Relaxed crystal structures

Li3CaSbO5 (P-1), relaxed in r2SCAN:
{"group": "P-1", "cell": {"a": 5.444, "b": 8.104, "c": 5.477, "alpha": 102.14, "beta": 103.82, "gamma": 104.44}, "sites": [["Li", "1a", 0, 0, 0], ["Li", "1g", 0, 0.5, 0.5], ["Li", "2i", 0.6339, 0.6149, 0.7533], ["Li", "2i", 0.2465, 0.2614, 0.6592], ["Ca", "2i", 0.3752, 0.8994, 0.6877], ["Sb", "2i", 0.7994, 0.3073, 0.9166], ["O", "2i", 0.4509, 0.1922, 0.9608], ["O", "2i", 0.1486, 0.4437, 0.8653], ["O", "2i", 0.0025, 0.7343, 0.7577], ["O", "2i", 0.811, 0.0781, 0.7133], ["O", "2i", 0.5987, 0.3525, 0.5951]]}

Li3MgSbO5 (P-1), relaxed in r2SCAN:
{"group": "P-1", "cell": {"a": 5.185, "b": 7.862, "c": 5.172, "alpha": 102.2, "beta": 100.92, "gamma": 108.01}, "sites": [["Li", "1a", 0, 0, 0], ["Li", "1g", 0, 0.5, 0.5], ["Li", "2i", 0.6135, 0.6067, 0.7647], ["Li", "2i", 0.1952, 0.1968, 0.5869], ["Mg", "2i", 0.3957, 0.8966, 0.6985], ["Sb", "2i", 0.7922, 0.2959, 0.8988], ["O", "2i", 0.4263, 0.1565, 0.9506], ["O", "2i", 0.175, 0.4517, 0.8666], ["O", "2i", 0.0204, 0.753, 0.7701], ["O", "2i", 0.7937, 0.0629, 0.6593], ["O", "2i", 0.6025, 0.3414, 0.5659]]}

Ca2AlSbO6 (P21/c), relaxed in r2SCAN:
{"group": "P2_1/c", "cell": {"a": 5.352, "b": 5.418, "c": 9.305, "beta": 125.25}, "sites": [["Ca", "4e", 0.2581, 0.0398, 0.7493], ["Al", "2a", 0, 0, 0], ["Sb", "2d", 0.5, 0, 0.5], ["O", "4e", 0.1686, 0.0188, 0.2455], ["O", "4e", 0.2455, 0.7146, 0.0402], ["O", "4e", 0.3264, 0.2068, 0.04]]}

CaZnAlSbO6 (P42/n), relaxed in r2SCAN:
{"group": "P4_2/n", "origin": 2, "cell": {"a": 7.441, "c": 7.519}, "sites": [["Ca", "4e", 0.25, 0.75, 0.7771], ["Zn", "2a", 0.25, 0.25, 0.25], ["Zn", "2b", 0.25, 0.25, 0.75], ["Al", "4c", 0, 0, 0], ["Sb", "4d", 0, 0, 0.5], ["O", "8g", 0.9442, 0.5561, 0.2539], ["O", "8g", 0.7454, 0.9525, 0.5718], ["O", "8g", 0.7551, 0.0586, 0.9645]]}

Ca2CuZnAl2Sb2O12 (P42/n), relaxed in r2SCAN:
{"group": "P4_2/n", "origin": 2, "cell": {"a": 7.397, "c": 7.562}, "sites": [["Ca", "4e", 0.25, 0.75, 0.7775], ["Zn", "2a", 0.25, 0.25, 0.25], ["Cu", "2b", 0.25, 0.25, 0.75], ["Al", "4c", 0, 0, 0], ["Sb", "4d", 0, 0, 0.5], ["O", "8g", 0.9403, 0.5604, 0.2532], ["O", "8g", 0.7452, 0.956, 0.5766], ["O", "8g", 0.7557, 0.0583, 0.9627]]}

Ca2Ni15Sb2 (R-3m), relaxed in r2SCAN:
{"group": "R-3m", "cell": {"a": 8.459, "c": 12.276}, "sites": [["Ca", "6c", 0, 0, 0.3592], ["Sb", "6c", 0, 0, 0.1129], ["Ni", "9d", 0.5, 0, 0.5], ["Ni", "18f", 0.3068, 0, 0], ["Ni", "18h", 0.4985, 0.5015, 0.1562]]}

LiCaSbSiO6 (P42/n), relaxed in r2SCAN:
{"group": "P4_2/n", "origin": 2, "cell": {"a": 7.295, "c": 7.345}, "sites": [["Ca", "4e", 0.25, 0.75, 0.7744], ["Li", "2a", 0.25, 0.25, 0.25], ["Li", "2b", 0.25, 0.25, 0.75], ["Si", "4c", 0, 0, 0], ["Sb", "4d", 0, 0, 0.5], ["O", "8g", 0.9502, 0.5471, 0.2623], ["O", "8g", 0.7374, 0.9594, 0.5608], ["O", "8g", 0.7634, 0.0525, 0.9674]]}

Li3CaSbO5 (P-1), relaxed in r2SCAN:
{"group": "P-1", "cell": {"a": 5.59, "b": 7.947, "c": 5.321, "alpha": 103.01, "beta": 101.85, "gamma": 105.87}, "sites": [["Li", "1a", 0, 0, 0], ["Li", "1g", 0, 0.5, 0.5], ["Li", "2i", 0.6256, 0.6127, 0.7908], ["Ca", "2i", 0.2106, 0.204, 0.585], ["Li", "2i", 0.3868, 0.883, 0.7131], ["Sb", "2i", 0.7956, 0.2958, 0.9014], ["O", "2i", 0.4646, 0.1832, 0.9675], ["O", "2i", 0.152, 0.448, 0.8627], ["O", "2i", 0.0069, 0.7511, 0.7849], ["O", "2i", 0.8158, 0.0719, 0.6691], ["O", "2i", 0.6235, 0.3556, 0.5839]]}

Li3MgSbO5 (P-1), relaxed in r2SCAN:
{"group": "P-1", "cell": {"a": 5.304, "b": 7.722, "c": 5.144, "alpha": 104.11, "beta": 102.78, "gamma": 105.12}, "sites": [["Li", "1a", 0, 0, 0], ["Li", "1g", 0, 0.5, 0.5], ["Li", "2i", 0.614, 0.616, 0.7714], ["Mg", "2i", 0.2011, 0.1976, 0.5855], ["Li", "2i", 0.3823, 0.8916, 0.7148], ["Sb", "2i", 0.7903, 0.2909, 0.8974], ["O", "2i", 0.4395, 0.1691, 0.9441], ["O", "2i", 0.1553, 0.4415, 0.8543], ["O", "2i", 0.0036, 0.7488, 0.7645], ["O", "2i", 0.8348, 0.0678, 0.655], ["O", "2i", 0.5847, 0.3409, 0.5717]]}
